Relaxed structures from a DFT study of RuI2 adsorbed on Ru(0001)

They can include metastable forms and reference structures, such as a clean host or a free molecule. Learned potentials proposed many of the starting structures, and made any amorphous part.

A slab (I2Ru65), relaxed in rev-vdW-DF2 with the first 32 atoms held:
67
Lattice="10.8425 0 0 -5.4212 9.3898 0 0 0 22.5" pbc="T T F"
Ru 0 1.565 6
Ru 2.711 1.565 6
Ru 5.421 1.565 6
Ru 8.132 1.565 6
Ru -1.355 3.912 6
Ru 1.355 3.912 6
Ru 4.066 3.912 6
Ru 6.777 3.912 6
Ru -2.711 6.26 6
Ru 0 6.26 6
Ru 2.711 6.26 6
Ru 5.421 6.26 6
Ru -4.066 8.607 6
Ru -1.355 8.607 6
Ru 1.355 8.607 6
Ru 4.066 8.607 6
Ru 1.355 0.783 8.138
Ru 4.066 0.783 8.138
Ru 6.777 0.783 8.138
Ru 9.487 0.783 8.138
Ru 0 3.13 8.138
Ru 2.711 3.13 8.138
Ru 5.421 3.13 8.138
Ru 8.132 3.13 8.138
Ru -1.355 5.477 8.138
Ru 1.355 5.477 8.138
Ru 4.066 5.477 8.138
Ru 6.777 5.477 8.138
Ru -2.711 7.825 8.138
Ru 0 7.825 8.138
Ru 2.711 7.825 8.138
Ru 5.421 7.825 8.138
Ru -1.362 3.919 10.237
Ru 2.718 1.55 10.267
Ru 0.009 1.571 10.265
Ru 5.435 1.563 10.27
Ru 8.139 1.566 10.267
Ru 1.354 3.912 10.262
Ru 4.072 3.907 10.281
Ru 6.775 3.915 10.274
Ru 5.422 6.245 10.281
Ru -2.702 6.259 10.266
Ru 0.004 6.26 10.269
Ru 2.716 6.263 10.287
Ru -4.055 8.584 10.25
Ru -1.347 8.602 10.271
Ru 1.368 8.603 10.269
Ru 4.073 8.618 10.284
Ru 1.496 0.705 12.35
Ru 4.112 0.763 12.331
Ru 6.78 0.784 12.325
Ru 5.445 3.122 12.327
Ru 8.107 3.146 12.32
Ru -1.357 5.454 12.32
Ru 4.098 5.473 12.333
Ru 6.801 5.481 12.327
Ru -2.692 7.839 12.326
Ru 0.006 7.829 12.325
Ru 2.701 7.833 12.348
Ru 9.469 0.803 12.39
Ru 2.722 3.1 12.379
Ru -0.049 3.241 12.353
Ru 1.346 5.485 12.38
Ru 5.434 7.805 12.363
Ru 0.608 1.917 14.209
I 4.653 8.999 14.733
I 2.068 4.201 14.763

A slab (I2Ru65), relaxed in rev-vdW-DF2 with the first 32 atoms held:
67
Lattice="10.8425 0 0 -5.4212 9.3898 0 0 0 22.5" pbc="T T F"
Ru 0 1.565 6
Ru 2.711 1.565 6
Ru 5.421 1.565 6
Ru 8.132 1.565 6
Ru -1.355 3.912 6
Ru 1.355 3.912 6
Ru 4.066 3.912 6
Ru 6.777 3.912 6
Ru -2.711 6.26 6
Ru 0 6.26 6
Ru 2.711 6.26 6
Ru 5.421 6.26 6
Ru -4.066 8.607 6
Ru -1.355 8.607 6
Ru 1.355 8.607 6
Ru 4.066 8.607 6
Ru 1.355 0.783 8.138
Ru 4.066 0.783 8.138
Ru 6.777 0.783 8.138
Ru 9.487 0.783 8.138
Ru 0 3.13 8.138
Ru 2.711 3.13 8.138
Ru 5.421 3.13 8.138
Ru 8.132 3.13 8.138
Ru -1.355 5.477 8.138
Ru 1.355 5.477 8.138
Ru 4.066 5.477 8.138
Ru 6.777 5.477 8.138
Ru -2.711 7.825 8.138
Ru 0 7.825 8.138
Ru 2.711 7.825 8.138
Ru 5.421 7.825 8.138
Ru -1.37 3.912 10.25
Ru 4.081 3.913 10.249
Ru 0.004 1.561 10.27
Ru 2.715 1.577 10.285
Ru 5.425 1.562 10.271
Ru 8.138 1.563 10.271
Ru 1.37 3.906 10.263
Ru 6.785 3.905 10.262
Ru 0.016 6.247 10.28
Ru -2.713 6.264 10.273
Ru 2.718 6.255 10.265
Ru 5.438 6.262 10.276
Ru -4.059 8.604 10.28
Ru -1.347 8.597 10.275
Ru 1.359 8.597 10.271
Ru 4.069 8.598 10.269
Ru 4.101 0.786 12.334
Ru 6.78 0.774 12.326
Ru 9.445 0.761 12.331
Ru 5.403 3.131 12.33
Ru 8.133 3.107 12.331
Ru 4.098 5.487 12.321
Ru 6.774 5.464 12.326
Ru -2.711 7.814 12.326
Ru 0.004 7.843 12.346
Ru 2.722 7.823 12.325
Ru 5.416 7.799 12.329
Ru 1.361 0.761 12.394
Ru -0.15 3.052 12.355
Ru 2.858 3.106 12.387
Ru -1.372 5.481 12.36
Ru 1.396 5.506 12.393
Ru 1.283 3.263 14.184
I 0.059 5.649 14.713
I 1.539 0.812 15.11

A slab (I2Ru65), relaxed in rev-vdW-DF2 with the first 32 atoms held:
67
Lattice="10.8425 0 0 -5.4212 9.3898 0 0 0 22.5" pbc="T T F"
Ru 0 1.565 6
Ru 2.711 1.565 6
Ru 5.421 1.565 6
Ru 8.132 1.565 6
Ru -1.355 3.912 6
Ru 1.355 3.912 6
Ru 4.066 3.912 6
Ru 6.777 3.912 6
Ru -2.711 6.26 6
Ru 0 6.26 6
Ru 2.711 6.26 6
Ru 5.421 6.26 6
Ru -4.066 8.607 6
Ru -1.355 8.607 6
Ru 1.355 8.607 6
Ru 4.066 8.607 6
Ru 1.355 0.783 8.138
Ru 4.066 0.783 8.138
Ru 6.777 0.783 8.138
Ru 9.487 0.783 8.138
Ru 0 3.13 8.138
Ru 2.711 3.13 8.138
Ru 5.421 3.13 8.138
Ru 8.132 3.13 8.138
Ru -1.355 5.477 8.138
Ru 1.355 5.477 8.138
Ru 4.066 5.477 8.138
Ru 6.777 5.477 8.138
Ru -2.711 7.825 8.138
Ru 0 7.825 8.138
Ru 2.711 7.825 8.138
Ru 5.421 7.825 8.138
Ru -1.363 3.919 10.237
Ru 2.718 1.55 10.268
Ru 0.009 1.571 10.266
Ru 5.435 1.562 10.27
Ru 8.138 1.566 10.267
Ru 1.354 3.913 10.262
Ru 4.073 3.908 10.281
Ru 6.775 3.915 10.273
Ru 5.423 6.245 10.281
Ru -2.702 6.259 10.266
Ru 0.004 6.259 10.27
Ru 2.715 6.263 10.287
Ru -4.055 8.585 10.251
Ru -1.348 8.602 10.271
Ru 1.368 8.603 10.269
Ru 4.072 8.618 10.284
Ru 4.112 0.762 12.331
Ru 6.78 0.784 12.326
Ru 5.444 3.122 12.327
Ru 8.107 3.146 12.32
Ru -1.358 5.455 12.321
Ru 4.098 5.474 12.332
Ru 6.801 5.48 12.327
Ru -2.692 7.839 12.327
Ru 0.006 7.829 12.325
Ru 2.702 7.833 12.349
Ru 1.496 0.704 12.353
Ru 9.469 0.804 12.39
Ru 2.722 3.1 12.378
Ru -0.05 3.243 12.352
Ru 1.346 5.484 12.381
Ru 5.433 7.805 12.363
Ru 0.6 1.914 14.207
I 4.641 8.994 14.731
I 2.057 4.196 14.766

A slab (I2Ru65), relaxed in rev-vdW-DF2 with the first 32 atoms held:
67
Lattice="10.8425 0 0 -5.4212 9.3898 0 0 0 22.5" pbc="T T F"
Ru 0 1.565 6
Ru 2.711 1.565 6
Ru 5.421 1.565 6
Ru 8.132 1.565 6
Ru -1.355 3.912 6
Ru 1.355 3.912 6
Ru 4.066 3.912 6
Ru 6.777 3.912 6
Ru -2.711 6.26 6
Ru 0 6.26 6
Ru 2.711 6.26 6
Ru 5.421 6.26 6
Ru -4.066 8.607 6
Ru -1.355 8.607 6
Ru 1.355 8.607 6
Ru 4.066 8.607 6
Ru 1.355 0.783 8.138
Ru 4.066 0.783 8.138
Ru 6.777 0.783 8.138
Ru 9.487 0.783 8.138
Ru 0 3.13 8.138
Ru 2.711 3.13 8.138
Ru 5.421 3.13 8.138
Ru 8.132 3.13 8.138
Ru -1.355 5.477 8.138
Ru 1.355 5.477 8.138
Ru 4.066 5.477 8.138
Ru 6.777 5.477 8.138
Ru -2.711 7.825 8.138
Ru 0 7.825 8.138
Ru 2.711 7.825 8.138
Ru 5.421 7.825 8.138
Ru 2.719 6.238 10.235
Ru 0.002 1.563 10.283
Ru 2.706 1.565 10.277
Ru 5.415 1.575 10.253
Ru 8.13 1.574 10.263
Ru -1.343 3.916 10.271
Ru 1.361 3.896 10.273
Ru 4.077 3.908 10.265
Ru 6.782 3.913 10.272
Ru -2.701 6.262 10.269
Ru 0.007 6.257 10.266
Ru 5.426 6.255 10.269
Ru -4.055 8.6 10.286
Ru -1.337 8.6 10.285
Ru 1.374 8.601 10.267
Ru 4.067 8.598 10.265
Ru 1.374 0.804 12.329
Ru 0.011 3.146 12.33
Ru 2.727 3.146 12.327
Ru 5.448 3.138 12.33
Ru 8.14 3.183 12.334
Ru 1.361 5.442 12.316
Ru -1.352 5.478 12.328
Ru 4.044 5.481 12.321
Ru 6.787 5.478 12.324
Ru -2.702 7.806 12.345
Ru 4.059 0.797 12.364
Ru 9.469 0.81 12.384
Ru 6.786 0.95 12.352
Ru 2.784 7.715 12.352
Ru 0.007 7.792 12.393
Ru 5.419 7.812 12.377
Ru 1.969 8.945 14.196
I -0.719 8.915 14.732
I 4.67 9.072 14.764

A slab (I2Ru65), relaxed in rev-vdW-DF2 with the first 32 atoms held:
67
Lattice="10.8425 0 0 -5.4212 9.3898 0 0 0 22.5" pbc="T T F"
Ru 0 1.565 6
Ru 2.711 1.565 6
Ru 5.421 1.565 6
Ru 8.132 1.565 6
Ru -1.355 3.912 6
Ru 1.355 3.912 6
Ru 4.066 3.912 6
Ru 6.777 3.912 6
Ru -2.711 6.26 6
Ru 0 6.26 6
Ru 2.711 6.26 6
Ru 5.421 6.26 6
Ru -4.066 8.607 6
Ru -1.355 8.607 6
Ru 1.355 8.607 6
Ru 4.066 8.607 6
Ru 1.355 0.783 8.138
Ru 4.066 0.783 8.138
Ru 6.777 0.783 8.138
Ru 9.487 0.783 8.138
Ru 0 3.13 8.138
Ru 2.711 3.13 8.138
Ru 5.421 3.13 8.138
Ru 8.132 3.13 8.138
Ru -1.355 5.477 8.138
Ru 1.355 5.477 8.138
Ru 4.066 5.477 8.138
Ru 6.777 5.477 8.138
Ru -2.711 7.825 8.138
Ru 0 7.825 8.138
Ru 2.711 7.825 8.138
Ru 5.421 7.825 8.138
Ru 4.081 8.608 10.25
Ru 0.017 1.567 10.277
Ru 2.708 1.569 10.273
Ru 5.438 1.552 10.281
Ru 8.139 1.56 10.265
Ru -1.352 3.903 10.269
Ru 1.362 3.91 10.28
Ru 4.075 3.903 10.275
Ru 6.78 3.902 10.271
Ru -2.705 6.257 10.271
Ru 0.004 6.256 10.27
Ru 2.715 6.272 10.285
Ru 5.425 6.257 10.271
Ru -4.057 8.6 10.262
Ru -1.37 8.607 10.25
Ru 1.37 8.6 10.263
Ru 1.353 0.769 12.326
Ru 9.519 0.792 12.321
Ru -0.005 3.104 12.329
Ru 2.71 3.119 12.326
Ru 5.425 3.148 12.347
Ru 8.143 3.128 12.326
Ru -1.397 5.457 12.331
Ru 4.101 5.481 12.334
Ru 6.78 5.469 12.326
Ru -2.71 7.801 12.331
Ru 5.403 7.826 12.331
Ru 4.049 0.787 12.359
Ru 6.818 0.812 12.393
Ru 1.361 5.456 12.394
Ru -0.15 7.747 12.355
Ru 2.859 7.8 12.387
Ru 1.279 7.96 14.183
I 5.475 0.958 14.712
I 1.519 5.509 15.11
